Relaxed surfaces of RbAlSi3O8 (P-1)

Miller indices refer to the conventional cell with roughly a = 7.4 Å, b = 7.8 Å, c = 8.1 Å, alpha = 111.2°, beta = 105.4°, gamma = 103.3°. A slab's termination, or an adsorbate's site, needn't be the most stable one. Unless it was free, the lattice is the bulk crystal's, which may come from another functional.

A (100) slab (4 Al, 32 O, 4 Rb and 12 Si atoms), relaxed in r2SCAN with the first 22 atoms held:
52
Lattice="7.7316 0 0 -2.9177 7.441 0 0 0 28.7189" pbc="T T F"
Si 6.689 1.211 12.076
Si -1.458 6.832 12.145
O 0.397 0.556 12.529
O 2.912 0.009 12.575
O -1.031 2.69 12.695
O 5.526 0.322 12.804
Si 1.409 6.681 12.844
Al 5.415 3.837 12.946
O -1.755 5.483 12.929
Rb 1.833 3.008 13.435
O 1.46 5.92 14.244
O 4.597 3.613 14.475
Rb 4.225 6.525 15.284
O 0.081 4.05 15.79
Al 0.643 5.696 15.773
O 3.45 1.77 15.915
Si 4.649 2.852 15.875
O -0.643 6.843 16.024
O 6.064 2.083 16.144
O 0.847 1.536 16.19
Si 2.286 0.881 16.643
Si -0.216 2.701 16.574
O -1.375 6.482 7.931
Rb 1.267 1.618 8.451
Si -1.367 5.655 9.236
O 1.806 6.698 9.271
O 4.044 2.143 9.41
O 5.176 4.533 9.405
O 0.018 4.773 9.596
Al 5.074 0.841 9.652
O 2.542 4.158 9.706
Si 1.468 5.319 10.033
Si 4.045 3.637 10.093
O 6.524 1.16 10.473
O -1.494 6.68 10.547
O 4.213 3.548 11.691
O 1.58 5.583 11.651
O 1.845 5.985 17.028
O 4.478 3.95 17.068
O 2.451 0.932 18.246
O -0.18 2.853 18.172
Si 2.013 5.895 18.626
Si 4.59 4.214 18.686
O 3.515 5.375 19.012
Al 3.901 1.251 19.066
O -1.692 4.759 19.123
O 0.882 5 19.314
O 2.013 7.389 19.309
O 4.251 2.834 19.448
Si -0.307 3.878 19.483
Rb -0.023 0.474 20.268
O -0.299 3.051 20.788

A (110) slab (6 Al, 48 O, 6 Rb and 18 Si atoms), relaxed in r2SCAN with the first 36 atoms held:
78
Lattice="7.9926 0 0 0.984 11.8035 0 0 0 28.7754" pbc="T T F"
O 3.741 3.102 11.929
O 1.121 3.494 12.149
Si 2.594 4.177 12.157
O 6.605 2.944 12.315
Al 2.579 9.26 12.261
Al 5.068 2.157 12.536
O 1.042 8.473 12.482
Si 5.054 7.24 12.639
O 6.527 7.923 12.648
O 3.906 8.315 12.868
Si 7.978 2.828 13.135
O 2.67 10.808 13.069
O 0.389 1.252 13.307
O 2.757 4.988 13.561
O 5.1 6.164 13.87
Rb 5.516 10.658 14.139
Si 1.942 11.774 14.109
O 4.838 1.828 14.237
O 7.979 3.591 14.539
Rb 8.285 6.564 14.636
Si 3.867 5.449 14.667
O 8.702 11.058 14.905
O 2.068 0.431 15.215
O 4.436 4.167 15.469
Si 4.84 2.591 15.641
O 3.14 6.414 15.707
O 1.903 8.907 15.908
O 7.275 9.299 16.128
Si 8.748 9.982 16.136
Al 7.749 3.262 16.239
O 4.767 8.749 16.293
O 6.212 2.475 16.461
Al 3.23 7.962 16.515
Si 2.231 1.242 16.618
O 3.704 1.925 16.626
O 1.084 2.316 16.847
O 7.238 9.624 7.922
O 2.197 9.491 8.222
O 4.789 8.709 8.727
Al 8.687 10.113 8.714
O 4.54 5.026 9.067
Si 6.202 9.334 9.116
Si 3.222 8.746 9.254
O 2.882 7.196 9.472
O 5.819 10.712 9.895
O 8.342 11.415 9.85
Rb 7.008 4.759 9.971
Si 3.758 5.916 10.06
O 7.296 8.567 10.202
Rb 2.322 0.711 10.62
O 2.99 9.606 10.604
Si 6.991 11.407 10.8
O 2.543 5.222 10.942
O 4.853 6.506 11.214
O 5.256 0.83 11.447
Si 7.607 8.795 11.827
O 7.327 10.384 12.042
O 6.474 6.838 16.733
Si 6.194 8.427 16.948
O 7.562 4.589 17.329
O 0.956 10.716 17.561
O 2.282 0.196 17.834
Si 6.81 5.816 17.975
Rb 2.504 4.708 18.155
O 2.819 7.616 18.171
O 6.506 8.655 18.574
Si 2.051 11.306 18.715
Rb 5.81 0.66 18.804
O 5.459 5.808 18.925
O 7.983 6.51 18.881
O 2.927 10.026 19.303
Si 2.587 8.477 19.522
O 0.285 0.393 19.708
Si 7.599 7.888 19.659
O 1.02 8.513 20.048
Al 5.114 7.109 20.061
O 3.612 7.731 20.554
O 6.564 7.598 20.854

A (001) slab (4 Al, 32 O, 4 Rb and 12 Si atoms), relaxed in r2SCAN:
52
Lattice="7.274 0 0 -1.8974 7.4952 0 0 0 31.4494" pbc="T T F"
O -0.859 4.173 7.776
Rb 3.758 4.311 7.91
Si -0.441 4.156 9.27
O 1.068 4.748 9.655
O -0.535 2.663 9.959
O 5.775 5.071 10.177
O 7.125 0.133 10.533
Al 1.747 5.534 10.974
O 3.414 5.728 11.046
Si 4.984 6.123 11.073
Si -0.374 1.63 11.173
O 0.994 2.052 11.973
O 5.659 1.56 12.167
O 0.883 6.149 12.282
O 5.509 6.031 12.627
Si -0.329 6.351 13.325
Si 1.682 1.911 13.434
O 3.201 2.363 13.352
Al 4.856 1.909 13.652
O 1.537 0.355 13.946
Rb 3.242 5.105 14.383
O 0.931 2.903 14.483
O 5.558 3.299 14.455
O -0.09 5.355 14.58
O 4.944 0.573 14.791
Si -0.322 3.784 15.059
Si 5.015 0.643 16.391
O -0.251 3.854 16.659
O 2.886 6.567 16.87
O 6.409 1.128 16.994
O 3.762 1.524 16.966
Rb -0.446 6.817 17.066
O 3.156 4.072 17.503
Al -0.163 2.518 17.798
Si 3.011 2.516 18.015
O 1.492 2.064 18.097
Si 3.124 5.571 18.124
O 4.56 5.891 18.822
O 1.913 5.773 19.167
O 6.308 2.867 19.282
O 3.699 2.375 19.477
Si 5.067 2.797 20.277
Si 5.086 5.8 20.376
O -0.619 6.194 20.404
Al 1.049 6.388 20.476
O 4.842 4.294 20.916
O 4.295 6.851 21.273
O 5.228 1.764 21.49
O 1.727 7.174 21.794
Si 5.134 0.271 22.18
Rb 0.935 0.116 23.54
O 5.552 0.254 23.673

A (010) slab (4 Al, 32 O, 4 Rb and 12 Si atoms), relaxed in r2SCAN with the first 22 atoms held:
52
Lattice="7.274 0 0 2.02 7.7331 0 0 0 27.9121" pbc="T T F"
O 5.519 5.077 11.626
Si 1.717 0.91 11.72
Al 3.865 5.602 11.834
Si 7.042 5.431 11.938
O 3.746 7.222 12.462
Rb 5.266 2.201 12.593
O 7.735 4.103 12.59
O 2.012 2.006 12.91
O 3.107 4.429 12.87
O 7.219 6.659 13
Si 1.834 3.575 13.289
Si 7.022 6.663 14.623
O 1.637 3.579 14.913
O 4.824 0.499 15.003
O 5.749 5.81 15.042
Rb 1.57 0.304 15.319
O 8.395 6.135 15.322
O 5.109 3.016 15.45
Si 1.813 4.807 15.974
Al 4.991 4.636 16.078
Si 5.119 1.595 16.192
O 3.337 5.161 16.286
O 7.595 2.331 8.338
Si 1.634 3.14 8.448
O 1.483 4.707 8.384
O 5.57 7.583 8.372
O 3.063 2.538 8.536
Rb 5.427 4.966 8.542
O 9.062 7.283 8.764
Si 3.743 1.098 9.259
Al 6.827 1.129 9.415
Si 1.777 5.906 9.53
O 5.214 1.674 9.607
O 3.13 5.478 10.254
O 7.782 5.804 10.548
O 2.978 1.086 10.718
O 0.347 1.278 10.966
O 6.489 1.227 16.946
O 3.857 1.42 17.194
O 8.348 4.434 17.364
O 5.726 4.761 17.658
O 1.622 0.831 18.305
Si 7.079 4.333 18.382
Al 7.283 1.376 18.497
Si 3.093 1.407 18.653
O 7.068 2.955 19.148
Rb 3.429 5.273 19.37
O 5.793 7.7 19.376
O 3.286 2.655 19.54
O 7.373 5.532 19.528
Si 7.222 7.099 19.464
O 6.515 0.174 19.574
